Relaxed structures: amorphous Mg50Si36Y14 oxide

A learned potential made each cell by melting and quenching, and set its density. DFT then relaxed only the atoms.

A cell of the glass (Mg16O46Si12Y4), relaxed in r2SCAN:
78
Lattice="9.8656 0 0 0 9.8656 0 0 0 9.8656" pbc="T T T"
Si 0.514 2.164 0.079
O 7.358 4.531 0.072
O 9.547 8.565 0.057
Si 6.462 3.2 0.228
Y 8.682 6.463 0.306
Mg 3.815 7.178 0.461
O 4.939 3.319 0.818
Si 1.66 4.73 0.826
O 7.132 1.936 0.978
O 0.16 1.977 1.643
O 0.429 5.438 1.588
O 4.875 8.434 1.706
O 4.576 5.701 1.788
O 3.248 0.687 1.939
O 2.599 3.877 1.913
Y 1.053 9.573 1.864
Si 4.238 4.157 2.055
O 8.313 9.607 2.191
O 7.717 7.02 2.39
Mg 8.313 1.667 2.572
Mg 5.769 6.945 2.616
Si 4.057 9.396 2.736
Si 8.434 8.293 3.145
O 0.159 7.844 3.223
Mg 1.221 2.528 3.546
O 4.758 3.587 3.485
O 2.929 8.503 3.545
Mg 0.282 5.671 3.616
O 0.827 0.633 3.845
O 5.07 0.042 3.929
O 9.385 3.55 3.913
O 7.434 1.843 4.344
Mg 5.407 1.926 4.336
O 2.057 5.357 4.317
O 5.544 6.763 4.504
O 7.896 8.491 4.664
Si 8.177 3.197 4.93
Mg 5.233 4.921 4.931
O 7.117 4.383 5.097
Mg 4.432 8.299 5.116
Y 1.205 8.817 5.117
O 2.19 2.875 5.28
Mg 7.397 6.54 5.322
O 9.365 6.109 5.484
Si 2.409 4.462 5.576
Mg 6.872 9.817 5.783
O 5.51 1.484 6.278
O 3.879 4.679 6.264
O 3.072 9.334 6.273
O 8.69 2.819 6.507
Mg 2.51 1.422 6.563
O 5.754 8.373 6.782
O 0.656 0.738 6.929
O 1.538 5.052 6.898
Si 0.266 6.138 6.917
O 6.722 5.932 7.119
O 0.875 7.628 7.118
Si 9.125 1.433 7.331
O 7.958 0.334 7.389
Si 5.185 1.726 7.833
Mg 7.69 4.374 7.829
Si 6.077 7.169 7.88
Mg 4.068 8.83 7.9
Mg 3.271 5.365 8.019
O 3.612 2.042 8.083
O 9.225 5.646 8.164
O 6.228 2.879 8.445
O 4.568 6.839 8.431
Mg 1.11 8.97 8.577
O 5.349 0.42 8.84
O 9.111 1.952 8.912
O 6.968 7.687 9.148
O 2.888 8.741 9.454
O 1.123 3.611 9.631
O 1.478 0.927 9.651
Y 7.561 9.769 9.699
Mg 3.457 0.821 9.847
O 2.531 5.728 9.795

A cell of the glass (Mg17O47Si12Y4), relaxed in r2SCAN:
80
Lattice="9.9347 0 0 0 9.9347 0 0 0 9.9347" pbc="T T T"
Mg 8.756 9.495 0.017
Si 2.694 8.319 0.448
O 6.87 5.176 0.457
O 5.017 0.838 0.823
Mg 4.878 4.234 0.872
Si 7.761 6.482 0.918
O 1.514 7.237 0.901
O 2.236 9.846 0.964
O 4.142 7.952 1.123
Mg 5.847 8.967 1.203
O 0.535 2.549 1.549
O 3.247 2.805 1.539
Y 8.156 3.48 1.577
O 9.043 5.835 1.737
O 8.889 0.018 1.916
O 6.922 7.424 1.932
O 5.931 3.067 2.239
Mg 0.895 0.451 2.412
Si 1.859 3.082 2.393
O 4.786 5.312 2.591
Mg 0.923 6.373 2.716
O 6.318 0.094 2.948
Y 4.396 1.372 2.949
O 1.773 4.595 2.864
Mg 4.504 7.186 2.918
Si 7.935 0.304 3.234
Si 5.748 4.263 3.339
O 8.211 1.878 3.613
O 2.019 1.984 3.64
O 7.256 4.676 3.709
O 3.917 9.128 3.74
Mg 7.693 6.71 3.79
O 2.641 6.909 3.757
O 1.132 9.049 3.878
Si 2.563 8.438 4.369
O 8.117 9.088 4.385
O 4.71 3.649 4.49
Mg 2.966 5.109 4.613
O 9.584 6.482 4.616
O 5.91 7.16 4.606
Mg 5.759 9.292 4.834
O 4.829 1.21 5.264
Mg 9.75 8.434 5.334
Mg 8.126 2.928 5.363
O 1.276 4.455 5.552
Mg 1.445 2.376 5.719
Si 4.92 2.692 5.89
Si 0.023 5.457 5.91
O 2.589 8.379 5.964
O 4.091 6.071 6.182
Si 5.457 6.935 6.197
O 9.458 1.868 6.355
O 8.679 4.582 6.371
O 6.375 3.049 6.457
O 3.556 3.209 6.674
O 5.421 8.533 6.69
O 1.622 0.708 6.933
O 0.484 6.531 7.076
O 9.097 9.171 7.081
O 6.617 6.382 7.219
Si 0.021 0.634 7.316
Mg 2.587 6.888 7.256
Mg 3.45 9.658 7.265
Mg 7.272 8.251 7.833
Si 3.261 3.865 8.221
Y 7.133 4.312 8.171
O 4.669 1.031 8.317
O 2.39 5.228 8.373
O 2.794 8.302 8.745
O 9.739 0.894 8.926
O 2.31 2.738 8.903
O 4.719 4.071 8.891
Y 0.454 6 9.261
Si 5.911 1.074 9.374
Mg 0.472 2.618 9.445
O 9.207 4.154 9.408
O 6.822 9.591 9.372
O 6.914 2.349 9.531
O 8.392 7.357 9.58
Mg 3.256 1.36 9.905

A cell of the glass (Mg16O47Si11Y6), relaxed in r2SCAN:
80
Lattice="9.9782 0 0 0 9.9782 0 0 0 9.9782" pbc="T T T"
Mg 4.245 8.611 0.032
Y 8.579 1.323 0.057
Mg 1.429 3.569 0.051
O 4.812 4.687 0.092
O 0.686 0.303 0.214
Si 7.15 7.546 0.191
O 3.574 0.424 0.442
O 0.647 5.259 0.741
Mg 5.689 3.101 1.003
O 8.062 6.513 1.06
O 5.731 7.686 1.116
O 1.241 7.691 1.316
O 7.593 3.21 1.409
O 2.399 2.701 1.461
Mg 4.585 6.036 1.486
Si 3.214 1.311 1.748
Si 1.309 6.174 1.909
O 2.826 5.729 2.245
O 9.147 1.357 2.255
O 4.625 1.953 2.319
Y 0.474 9.487 2.322
Si 8.235 2.628 2.805
O 5.125 4.625 2.812
O 2.408 0.474 2.906
Mg 3.308 3.789 2.888
Mg 6.782 8.144 2.942
Mg 8.648 5.86 3.005
O 8.685 8.228 3.328
O 9.026 3.894 3.425
O 0.601 6.123 3.357
O 6.895 6.317 3.703
O 7.253 1.954 3.926
O 5.533 9.231 3.988
Mg 5.371 1.327 4.07
Si 5.588 5.49 4.097
O 4.417 6.754 4.245
Mg 2.335 6.241 4.438
O 2.415 4.245 4.552
O 0.724 8.97 4.59
Mg 0.509 3.729 4.673
Si 9.238 8.325 4.891
Si 4.88 8.185 5.049
O 3.851 1.899 5.178
Y 2.16 0.586 5.26
Mg 8.363 1.261 5.481
O 0.301 1.902 5.455
O 5.586 4.686 5.474
O 9.301 6.889 5.7
O 3.499 8.737 5.66
O 8.255 9.3 5.716
O 5.93 7.684 6.176
Y 3.642 3.821 6.327
O 1.874 6.479 6.379
O 0.135 4.436 6.467
Si 0.343 6.029 6.706
O 7.036 1.482 6.945
Mg 6.247 5.811 7.09
Mg 0.261 2.545 7.358
Mg 3.28 7.748 7.374
O 4.361 5.752 7.541
Y 6.925 9.157 7.581
O 1.976 1.257 7.845
O 4.753 2.594 7.765
O 9.473 0.547 7.994
Si 6.361 2.57 7.966
O 7.045 4.066 7.963
O 9.873 6.314 8.248
O 4.769 9.188 8.238
O 1.674 8.686 8.283
Mg 3.894 0.983 8.495
Si 0.968 0.135 8.589
O 2.568 4.285 8.612
O 6.977 6.899 8.687
Si 3.772 5.299 8.976
O 9.698 3.076 9.198
Y 8.565 4.945 9.434
Mg 1.233 7.133 9.407
O 6.471 1.897 9.457
O 3.296 6.79 9.582
O 7.664 9.068 9.927

A cell of the glass (Mg16O46Si12Y4), relaxed in r2SCAN:
78
Lattice="9.8656 0 0 0 9.8656 0 0 0 9.8656" pbc="T T T"
O 9.259 6.214 0.079
O 8.332 8.929 0.131
Mg 7.487 2.791 0.203
Mg 3.178 7.501 0.564
O 6.752 1.189 0.904
Mg 7.614 7.115 0.902
O 1.475 8.433 0.94
O 9.024 3.426 1.197
O 3.53 0.826 1.311
O 1.736 5.39 1.302
O 4.008 4.068 1.585
Mg 0.516 6.873 1.595
O 1.602 2.885 1.732
O 6.124 8.838 1.836
Mg 8.052 9.774 1.858
Mg 1.808 0.205 2.031
O 6.238 6.227 2.069
Mg 5.275 0.997 2.175
Si 2.525 4.245 2.171
O 9.737 0.98 2.346
Si 0.04 2.621 2.251
O 3.871 7.472 2.511
O 8.825 7.763 2.504
Si 5.502 7.56 2.618
Mg 5.6 4.482 2.72
O 5.855 2.622 3.271
O 9.785 3.101 3.775
O 2.477 4.443 3.756
O 2.107 9.686 3.913
O 0.832 6.789 4.035
Si 9.185 7.458 4.058
Mg 2.645 7.699 4.102
O 6.01 7.752 4.148
O 4.62 0.713 4.343
O 8.245 6.209 4.611
Si 5.888 1.815 4.669
O 5.717 5.208 4.667
O 7.328 1.104 4.878
Y 9.577 1.084 4.918
Si 6.634 6.492 4.985
O 9.02 8.759 4.966
Si 3.189 0.252 5.094
Y 0.782 4.638 5.099
O 3.478 8.63 5.768
O 2.465 1.37 5.998
O 5.375 2.585 5.995
Mg 4.577 4.367 5.986
O 9.694 2.911 6.308
O 2.702 5.114 6.328
O 6.625 7.132 6.448
Mg 7.856 8.795 6.675
O 9.261 0.535 7.172
Y 4.809 7.836 7.486
Mg 5.975 1.583 7.552
Si 9.13 2.134 7.631
O 9.279 7.613 7.63
O 6.258 9.536 7.636
O 5.118 5.095 7.73
Mg 2.17 2.115 7.803
O 7.907 5.236 7.943
O 0.655 5.325 7.853
Si 2.341 5.366 7.891
O 7.639 2.389 8.148
Si 9.172 6.174 8.323
O 2.909 6.714 8.565
O 2.594 3.974 8.719
Si 6.418 5.402 8.655
O 4.405 1.794 8.823
O 0.357 2.391 8.788
O 2.196 0.467 8.866
Y 0.29 9.151 8.966
O 6.3 6.931 9.209
O 4.354 8.949 9.449
Mg 4.399 3.701 9.55
Si 3.633 0.547 9.586
Mg 6.432 9.376 9.631
O 6.279 4.282 9.836
Mg 0.722 4.041 9.862

A cell of the glass (Mg17O47Si12Y4), relaxed in r2SCAN:
80
Lattice="9.9347 0 0 0 9.9347 0 0 0 9.9347" pbc="T T T"
O 4.026 6.333 0.104
Mg 0.893 1.48 0.318
Si 0.628 4.478 0.302
O 6.634 5.9 0.338
Mg 7.692 4.281 0.602
O 2.394 8.354 0.904
O 6.408 2.652 0.976
O 9.905 3.111 0.968
Si 5.299 6.345 1.138
O 9.276 0.304 1.152
O 2.657 1.346 1.332
O 1.461 5.381 1.337
O 8.996 7.309 1.673
O 5.545 7.814 1.779
Mg 1.075 7.269 1.958
O 4.878 5.198 2.234
O 8.536 4.829 2.28
Y 2.867 3.964 2.48
Mg 2.574 9.692 2.636
Si 9.294 9.839 2.733
Mg 5.996 2.154 2.776
Mg 9.275 3.115 2.88
Si 8.597 6.301 2.886
O 0.719 8.967 3.151
O 7.955 9.277 3.476
O 9.473 1.266 3.661
O 7.325 3.098 3.744
O 1.132 3.429 3.696
O 3.446 8.227 3.703
O 4.43 2.996 3.762
O 7.255 6.459 3.84
Y 5.891 8.379 3.793
O 5.351 0.651 3.906
Mg 5.714 4.972 3.964
O 2.614 5.638 3.993
O 9.812 6.448 4.015
O 2.744 0.973 4.215
Si 4.169 1.582 4.618
Si 3.342 6.928 4.62
Mg 1.116 1.784 4.748
Mg 0.9 4.948 4.806
O 4.869 6.594 5.068
Mg 0.69 8.308 5.158
Mg 8.372 0.263 5.278
Si 7.419 3.316 5.339
O 8.773 4.22 5.624
Mg 8.355 6.182 5.552
O 6.175 4.243 5.762
O 2.353 7.322 5.936
O 0.5 0.209 6.1
O 7.601 1.913 6.124
O 8.942 8.004 6.111
O 4.353 1.751 6.215
O 6.765 9.229 6.301
O 1.241 2.56 6.654
O 0.785 5.443 6.737
Mg 5.357 5.661 6.824
Mg 6.004 0.982 6.882
O 7.06 6.61 7.077
Si 7.654 8.12 7.116
O 3.43 5.196 7.169
Si 2.142 6.188 7.193
Si 0.879 1.12 7.392
Mg 3.001 3.287 7.732
Y 9.415 3.73 7.728
O 9.544 1.423 8.404
O 2.057 0.861 8.464
O 1.972 7.013 8.569
O 8.064 8.495 8.642
O 7.276 3.493 8.667
O 4.087 8.635 8.795
O 6.321 0.981 8.881
O 4.538 2.775 8.944
O 1.495 3.803 9.032
Si 6.113 2.572 9.304
Mg 8.184 0.334 9.413
O 9.295 5.227 9.487
Y 3.862 0.628 9.604
Si 3.135 7.611 9.581
Mg 8.219 6.938 9.833

A cell of the glass (Mg16O46Si12Y4), relaxed in r2SCAN:
78
Lattice="9.8656 0 0 0 9.8656 0 0 0 9.8656" pbc="T T T"
O 2.476 4.744 0.38
O 2.278 8.385 0.377
O 8.203 4.059 0.504
O 0.288 6.655 0.647
Si 6.435 8.22 0.764
O 4.864 7.856 1.058
Mg 6.349 5.285 1.177
O 3.966 0.779 1.314
Mg 2.172 1.476 1.29
O 4.711 4.038 1.363
O 7.355 7.029 1.368
Mg 5.303 2.109 1.545
O 6.742 9.591 1.62
Si 3.145 4.327 1.832
Mg 3.072 7.333 1.903
Y 8.896 0.32 1.983
Si 8.502 3.87 2.159
O 8.649 2.312 2.393
Mg 9.069 6.738 2.394
O 2.47 3.008 2.472
O 9.753 4.834 2.553
O 1.214 0.458 2.725
O 2.996 5.603 2.82
O 7.156 4.487 2.857
Mg 4.982 9.565 2.96
O 0.889 7.635 3.09
O 3.265 8.661 3.347
O 5.434 1.531 3.631
Si 1.697 8.967 3.6
Mg 1.346 5.651 3.97
O 8.548 9.505 4.019
Mg 1.742 2.108 4.092
O 8.103 6.915 4.476
Si 7.656 8.441 4.826
O 6.054 8.685 4.778
Si 4.877 2.048 5.046
O 4.951 3.684 5.148
Y 6.869 4.857 5.064
O 1.415 9.43 5.109
O 9.819 2.124 5.176
O 1.658 3.958 5.185
O 3.31 1.627 5.314
O 9.029 4.701 5.571
Mg 9.607 0.294 5.7
O 1.259 6.595 5.754
Si 0.222 3.537 5.87
Mg 3.297 3.954 6.266
Mg 9.229 6.625 6.355
O 8.206 8.719 6.43
O 5.629 1.46 6.469
Mg 2.616 0.122 6.559
O 6.296 6.436 6.674
O 3.329 8.058 6.801
Y 5.471 8.482 6.909
Si 2.233 6.876 7.005
O 6.982 4.044 7.288
O 0.969 0.651 7.453
O 0.383 3.324 7.545
O 2.994 5.526 7.48
O 3.885 3.01 7.888
Si 6.928 5.548 7.922
Si 4.883 1.751 7.976
O 4.105 0.298 8.076
O 1.083 7.342 8.146
O 8.475 6.017 8.153
O 8.6 1.428 8.413
Si 0.325 1.8 8.353
Mg 8.285 9.33 8.394
Mg 7.44 2.912 8.806
Mg 4.032 4.653 9.001
O 6.55 8.568 9.001
O 5.865 5.5 9.15
O 5.846 1.966 9.264
Y 0.352 4.784 9.525
Si 0.843 7.921 9.696
O 0.916 2.192 9.796
O 9.569 9.075 9.843
Mg 3.927 9.311 9.848
